Relaxed point defects in CsAsC2 (Cmcm)

Each is one defect in a periodic cell, named by the atoms that it adds and removes. Nearby atoms may have rearranged, and its site needn't be the most stable one. Unless it was free, the lattice is the bulk crystal's, which may come from another functional.

O in place of one C atom (As16C31Cs16O), relaxed in r2SCAN:
64
Lattice="-2.1345 -18.1074 0 6.4036 -18.1074 4.9683 -12.8073 36.2148 0" pbc="T T T"
C -7.808 0.016 0.004
C -4.959 -0.022 0.004
C -3.539 -0.012 0.005
C -0.693 -0.006 0.01
C -9.937 18.123 0.001
C -7.096 18.134 0
O -0.692 -18.366 1.242
Cs -2.18 -14.771 1.242
Cs -4.294 -10.438 1.242
Cs -0.019 -10.435 1.242
As -4.285 -6.243 1.242
As -0.015 -6.236 1.242
As -6.424 -4.95 1.242
As -2.147 -4.946 1.242
C -7.097 0.005 1.242
C -5.667 -0.018 1.242
C -2.831 -0.02 1.242
C -1.409 -0.024 1.242
Cs -8.55 3.346 1.242
Cs -4.292 3.3 1.242
Cs -10.69 7.669 1.242
Cs -6.421 7.666 1.242
As -10.697 11.877 1.242
As -6.425 11.865 1.242
As -12.829 13.181 1.242
As -8.562 13.165 1.242
C -12.015 18.092 1.242
C -9.232 18.129 1.242
C -7.806 18.134 1.242
Cs -10.682 21.444 1.242
C -1.434 -18.109 2.544
C 1.432 -18.121 2.488
C -7.808 0.016 2.48
C -4.959 -0.022 2.48
C -3.539 -0.012 2.479
C -0.693 -0.006 2.475
C -9.937 18.123 2.483
C -7.096 18.134 2.484
Cs 2.124 -21.417 3.743
C -0.682 -18.118 3.724
C 0.736 -18.14 3.734
C 3.578 -18.095 3.725
As -0.02 -13.149 3.719
As 4.248 -13.145 3.728
As 2.113 -11.851 3.724
As -2.154 -11.849 3.722
Cs -2.155 -7.652 3.728
Cs 2.116 -7.65 3.724
Cs -4.28 -3.309 3.71
Cs -0.025 -3.316 3.739
C -7.085 -0.01 3.729
C -5.667 -0.032 3.719
C -2.826 0.012 3.728
C -1.405 0.022 3.73
As -6.424 4.958 3.733
As -2.156 4.962 3.725
As -8.557 6.258 3.73
As -4.291 6.256 3.728
Cs -8.559 10.455 3.725
Cs -4.287 10.457 3.728
Cs -6.429 14.792 3.713
C -7.808 18.129 3.722
C -7.838 -0.001 4.909
C -4.971 -0.013 4.964
